Relaxed surfaces of Zr5Te4 (I4/m)

Miller indices refer to the conventional cell with roughly a = 10.8 Å, c = 3.8 Å. A slab's termination, or an adsorbate's site, needn't be the most stable one. Unless it was free, the lattice is the bulk crystal's, which may come from another functional.

A (110) slab (8 Te and 10 Zr atoms), relaxed in r2SCAN+rVV10:
18
Lattice="3.8602 0 0 1.9301 7.6429 0 0 0 27.7335" pbc="T T F"
Te 1.93 5.903 7.489
Zr 1.929 0.406 7.848
Te 3.859 2.521 8.256
Zr 3.86 5.101 9.582
Zr 1.929 7.626 10.075
Zr 1.93 2.47 10.481
Te 1.93 5.074 11.789
Zr 3.86 7.174 12.487
Te 3.86 1.742 12.597
Te 3.861 5.901 15.136
Zr 3.86 0.469 15.247
Te 1.93 2.569 15.944
Zr 1.931 5.172 17.253
Zr 1.931 0.016 17.658
Zr 3.86 2.542 18.152
Te 3.861 5.122 19.477
Zr 1.931 7.237 19.885
Te 1.93 1.74 20.245

A (110) slab with H added as an adsorbate (1 H, 16 Te and 20 Zr atoms), relaxed in r2SCAN+rVV10 with the first 18 atoms held:
37
Lattice="7.7203 0 0 1.9301 7.6429 0 0 0 27.7335" pbc="T T F"
Te 1.93 5.903 6.239
Te 5.79 5.903 6.239
Zr 1.929 0.406 6.598
Zr 5.789 0.406 6.598
Te 3.859 2.521 7.006
Te 7.719 2.521 7.006
Zr 3.86 5.101 8.332
Zr 7.72 5.101 8.332
Zr 1.929 7.626 8.825
Zr 5.789 7.626 8.825
Zr 1.93 2.47 9.231
Zr 5.79 2.47 9.231
Te 1.93 5.074 10.539
Te 5.79 5.074 10.539
Zr 3.86 7.174 11.237
Zr 7.72 7.174 11.237
Te 3.86 1.742 11.347
Te 7.72 1.742 11.347
Te 3.86 5.925 13.894
Te 7.72 5.922 13.898
Zr 3.862 0.494 14.001
Zr 7.718 0.496 14.003
Te 1.935 2.591 14.693
Te 5.785 2.598 14.695
Zr 1.934 5.177 16.016
Zr 5.786 5.186 16.005
Zr 1.865 0.044 16.408
Zr 5.855 0.049 16.41
H 3.86 0.467 16.675
Zr 3.858 2.58 16.92
Zr 7.721 2.586 16.896
Te 3.864 5.158 18.238
Te 7.713 5.159 18.229
Zr 5.791 7.304 18.577
Zr 1.928 7.265 18.661
Te 1.912 1.785 19.018
Te 5.807 1.787 19.023

A (110) slab with H added as an adsorbate (1 H, 16 Te and 20 Zr atoms), relaxed in r2SCAN+rVV10 with the first 18 atoms held:
37
Lattice="7.7203 0 0 1.9301 7.6429 0 0 0 27.7335" pbc="T T F"
Te 1.93 5.903 6.239
Te 5.79 5.903 6.239
Zr 1.929 0.406 6.598
Zr 5.789 0.406 6.598
Te 3.859 2.521 7.006
Te 7.719 2.521 7.006
Zr 3.86 5.101 8.332
Zr 7.72 5.101 8.332
Zr 1.929 7.626 8.825
Zr 5.789 7.626 8.825
Zr 1.93 2.47 9.231
Zr 5.79 2.47 9.231
Te 1.93 5.074 10.539
Te 5.79 5.074 10.539
Zr 3.86 7.174 11.237
Zr 7.72 7.174 11.237
Te 3.86 1.742 11.347
Te 7.72 1.742 11.347
Te 3.861 5.862 13.915
Te 7.721 5.927 13.852
Zr 3.823 0.454 13.975
Zr 7.76 0.453 13.969
Te 5.811 2.538 14.626
Te 1.916 2.559 14.748
Zr 5.903 5.148 15.979
Zr 1.816 5.2 15.995
Zr 7.738 7.634 16.43
Zr 3.847 7.638 16.459
Zr 3.967 2.388 16.869
Zr 7.615 2.527 16.914
Te 3.877 4.961 18.044
Te 7.696 5.196 18.329
Te 1.921 1.916 18.923
Zr 2.21 7.156 18.86
Zr 5.505 7.181 18.858
Te 5.8 1.52 19.08
H 3.858 6.937 20.015

A (110) slab with N added as an adsorbate (1 N, 16 Te and 20 Zr atoms), relaxed in r2SCAN+rVV10 with the first 18 atoms held:
37
Lattice="7.7203 0 0 1.9301 7.6429 0 0 0 27.7335" pbc="T T F"
Te 1.93 5.903 6.239
Te 5.79 5.903 6.239
Zr 1.929 0.406 6.598
Zr 5.789 0.406 6.598
Te 3.859 2.521 7.006
Te 7.719 2.521 7.006
Zr 3.86 5.101 8.332
Zr 7.72 5.101 8.332
Zr 1.929 7.626 8.825
Zr 5.789 7.626 8.825
Zr 1.93 2.47 9.231
Zr 5.79 2.47 9.231
Te 1.93 5.074 10.539
Te 5.79 5.074 10.539
Zr 3.86 7.174 11.237
Zr 7.72 7.174 11.237
Te 3.86 1.742 11.347
Te 7.72 1.742 11.347
Te 7.716 5.894 13.833
Te 3.863 5.826 13.903
Zr 3.826 0.416 13.959
Zr 7.76 0.409 13.954
Te 5.813 2.486 14.632
Te 1.913 2.509 14.756
Zr 5.935 5.114 15.961
Zr 1.788 5.188 15.966
Zr 3.849 7.577 16.477
Zr 7.745 7.576 16.452
Zr 3.971 2.272 16.882
Zr 7.62 2.458 16.916
Te 3.868 4.905 17.93
Te 7.69 5.143 18.362
Te 1.928 1.898 18.863
Te 5.797 1.432 19.128
Zr 2.288 7.04 19.142
Zr 5.409 7.064 19.165
N 3.842 6.834 20.3

A (110) slab with N added as an adsorbate (1 N, 16 Te and 20 Zr atoms), relaxed in r2SCAN+rVV10 with the first 18 atoms held:
37
Lattice="7.7203 0 0 1.9301 7.6429 0 0 0 27.7335" pbc="T T F"
Te 1.93 5.903 6.239
Te 5.79 5.903 6.239
Zr 1.929 0.406 6.598
Zr 5.789 0.406 6.598
Te 3.859 2.521 7.006
Te 7.719 2.521 7.006
Zr 3.86 5.101 8.332
Zr 7.72 5.101 8.332
Zr 1.929 7.626 8.825
Zr 5.789 7.626 8.825
Zr 1.93 2.47 9.231
Zr 5.79 2.47 9.231
Te 1.93 5.074 10.539
Te 5.79 5.074 10.539
Zr 3.86 7.174 11.237
Zr 7.72 7.174 11.237
Te 3.86 1.742 11.347
Te 7.72 1.742 11.347
Te 7.693 5.93 13.927
Te 3.892 6.013 13.916
Zr 3.924 0.533 14.028
Zr 7.664 0.514 14.029
Te 1.938 2.549 14.488
Te 5.788 2.656 14.852
Zr 1.952 5.27 15.983
Zr 5.764 5.284 16.087
Zr 1.92 0.101 16.507
Zr 5.788 0.099 16.471
Zr 7.925 2.636 17.018
Zr 3.658 2.668 17.026
N 1.923 3.664 17.172
Te 3.935 5.34 18.449
Te 7.644 5.33 18.402
Zr 5.812 7.447 18.745
Zr 1.884 7.35 18.785
Te 5.805 1.935 19.031
Te 1.882 1.691 19.47

A (110) slab (16 Te and 20 Zr atoms), relaxed in r2SCAN+rVV10 with the first 18 atoms held:
36
Lattice="7.7203 0 0 1.9301 7.6429 0 0 0 27.7335" pbc="T T F"
Te 1.93 5.903 6.239
Te 5.79 5.903 6.239
Zr 1.929 0.406 6.598
Zr 5.789 0.406 6.598
Te 3.859 2.521 7.006
Te 7.719 2.521 7.006
Zr 3.86 5.101 8.332
Zr 7.72 5.101 8.332
Zr 1.929 7.626 8.825
Zr 5.789 7.626 8.825
Zr 1.93 2.47 9.231
Zr 5.79 2.47 9.231
Te 1.93 5.074 10.539
Te 5.79 5.074 10.539
Zr 3.86 7.174 11.237
Zr 7.72 7.174 11.237
Te 3.86 1.742 11.347
Te 7.72 1.742 11.347
Te 3.86 5.901 13.884
Te 7.72 5.901 13.885
Zr 3.86 0.468 13.994
Zr 7.72 0.469 13.994
Te 1.93 2.569 14.694
Te 5.791 2.569 14.693
Zr 1.928 5.174 16
Zr 5.79 5.174 16
Zr 1.929 0.016 16.406
Zr 5.789 0.017 16.406
Zr 3.86 2.537 16.9
Zr 7.72 2.539 16.901
Te 3.858 5.12 18.222
Te 7.717 5.122 18.224
Zr 1.93 7.232 18.635
Zr 5.787 7.233 18.635
Te 1.929 1.739 18.994
Te 5.79 1.738 18.995
